Relaxed structures: ZnTe/Zn0.4375Mg0.5625Se on ZnSe0.1875Te0.8125(110)

Each layer is strained to the substrate's lattice, and an alloy is one quasirandom cell.

Bulk ZnTe, strained in its (110) plane (ZnTe), relaxed in r2SCAN+rVV10:
{"group": "Imm2", "cell": {"a": 4.245, "b": 4.348, "c": 6.004}, "sites": [["Te", "2b", 0, 0.5, 0.248], ["Zn", "2a", 0, 0, 0.002]]}

Bulk Zn0.4375Mg0.5625Se, strained in its (110) plane (9 Mg, 16 Se and 7 Zn atoms), relaxed in r2SCAN+rVV10:
32
Lattice="8.4909 0 0 0 12.008 0 0 0 8.0094" pbc="T T T"
Se 6.436 4.626 0.999
Zn 0.025 6.038 1.028
Mg 4.219 6.014 1.017
Se 2.123 10.54 1.005
Zn 0.024 11.961 1.032
Zn 4.222 11.974 1.029
Se 2.052 4.544 1.052
Se 6.367 10.614 1.06
Se -0.001 7.614 2.946
Se 0.071 1.503 2.964
Se 4.177 1.534 2.952
Zn 2.104 2.964 2.963
Mg 6.392 2.973 2.973
Se 4.246 7.663 2.984
Zn 2.116 9.002 2.96
Zn 6.374 9.019 2.956
Se 2.119 4.453 4.951
Se 6.361 4.542 5.011
Mg 0.022 6.006 4.987
Mg 4.21 6.015 4.975
Se 2.12 10.396 5.008
Se 6.374 10.465 4.955
Mg 0.023 11.902 4.985
Mg 4.229 11.919 4.977
Mg 2.111 2.926 7.041
Mg 6.395 2.954 7.04
Se 4.169 7.59 7.012
Se 0.001 1.422 7.054
Se 4.256 1.45 7.056
Se 0.073 7.543 7.07
Zn 2.114 8.996 7.055
Mg 6.37 8.983 7.055

A superlattice of the two layers (18 Mg, 32 Se, 32 Te and 46 Zn atoms), relaxed in r2SCAN:
128
Lattice="8.4909 0 0 0 12.008 0 0 0 33.4107" pbc="T T T"
Zn 0.007 0.081 1.064
Zn 4.236 0.08 1.061
Te 2.121 4.559 1.12
Te 6.368 4.595 1.122
Zn 0.018 6.119 1.068
Zn 4.226 6.115 1.093
Te 2.121 10.526 1.072
Te 6.368 10.566 1.127
Te 4.242 1.563 3.249
Te 0.002 1.562 3.252
Zn 2.121 3.1 3.296
Zn 6.368 3.103 3.284
Te 0 7.575 3.268
Te 4.244 7.579 3.279
Zn 2.121 9.105 3.287
Zn 6.369 9.108 3.303
Zn 4.246 0.098 5.439
Zn 8.49 0.098 5.44
Zn 4.246 6.094 5.449
Zn 8.49 6.095 5.446
Te 2.122 4.569 5.469
Te 6.368 4.565 5.464
Te 2.122 10.581 5.456
Te 6.368 10.579 5.472
Te 0 1.564 7.624
Te 4.245 1.563 7.625
Zn 2.123 3.089 7.64
Zn 6.368 3.088 7.635
Te 0 7.57 7.624
Te 4.245 7.571 7.623
Zn 2.122 9.098 7.63
Zn 6.368 9.096 7.639
Zn 0.001 0.087 9.799
Zn 4.246 0.086 9.801
Te 2.123 4.564 9.816
Te 6.368 4.567 9.808
Zn 0.002 6.092 9.799
Zn 4.245 6.092 9.793
Te 2.123 10.567 9.812
Te 6.369 10.567 9.818
Te 0 1.57 11.969
Te 4.246 1.565 11.976
Zn 2.125 3.094 11.999
Zn 6.368 3.095 11.986
Te 0.001 7.561 11.979
Te 4.245 7.56 11.965
Zn 2.124 9.089 11.991
Zn 6.368 9.087 11.995
Zn 0 0.088 14.129
Zn 4.248 0.091 14.149
Zn 4.247 6.094 14.138
Te 2.124 4.55 14.194
Te 6.369 4.55 14.177
Zn 0.002 6.091 14.154
Te 2.121 10.569 14.168
Te 6.373 10.566 14.171
Te 0 1.5 16.338
Te 0.005 7.553 16.34
Te 4.245 7.601 16.281
Te 4.247 1.531 16.353
Zn 2.105 3.07 16.387
Zn 6.387 3.077 16.369
Zn 2.116 9.123 16.375
Zn 6.379 9.123 16.382
Se 2.052 4.466 18.423
Se 6.439 4.52 18.365
Zn 0.011 5.93 18.429
Mg 4.237 5.885 18.445
Se 2.124 10.509 18.421
Se 6.368 10.532 18.417
Zn 0.016 11.889 18.433
Zn 4.231 11.901 18.436
Zn 2.104 2.88 20.33
Mg 6.385 2.874 20.335
Se 0 7.531 20.331
Zn 2.116 8.922 20.337
Zn 6.375 8.938 20.321
Se 0.065 1.432 20.364
Se 4.179 1.457 20.358
Se 4.247 7.578 20.37
Se 2.127 4.386 22.313
Se 6.371 10.395 22.317
Se 6.362 4.466 22.362
Mg 0.025 5.92 22.358
Mg 4.219 5.944 22.367
Se 2.116 10.32 22.386
Mg 0.022 11.829 22.37
Mg 4.219 11.839 22.367
Se 4.25 1.386 24.426
Se 8.485 1.363 24.424
Mg 2.108 2.86 24.399
Mg 6.382 2.892 24.399
Se 0.071 7.465 24.432
Se 4.179 7.514 24.403
Zn 2.116 8.915 24.427
Mg 6.377 8.909 24.414
Se 2.058 4.475 26.416
Se 6.433 4.551 26.37
Mg 4.223 5.946 26.422
Zn 0.025 5.966 26.4
Se 2.123 10.466 26.381
Se 6.367 10.537 26.426
Zn 0.023 11.894 26.405
Zn 4.222 11.905 26.4
Se 0.065 1.428 28.348
Se 4.175 1.456 28.332
Zn 2.102 2.892 28.324
Mg 6.383 2.896 28.335
Se 0.001 7.54 28.324
Zn 2.119 8.931 28.341
Zn 6.377 8.953 28.334
Se 4.25 7.586 28.398
Se 2.124 4.401 30.291
Se 6.372 10.403 30.325
Se 6.364 4.477 30.363
Mg 0.025 5.922 30.352
Mg 4.218 5.933 30.389
Se 2.119 10.324 30.381
Mg 0.025 11.835 30.376
Mg 4.22 11.838 30.353
Mg 2.125 2.852 32.335
Se 4.248 1.407 32.395
Se 8.487 1.416 32.405
Mg 6.365 2.87 32.359
Se 0.071 7.475 32.42
Mg 6.367 8.847 32.359
Zn 2.123 8.887 32.4
Se 4.173 7.477 32.452
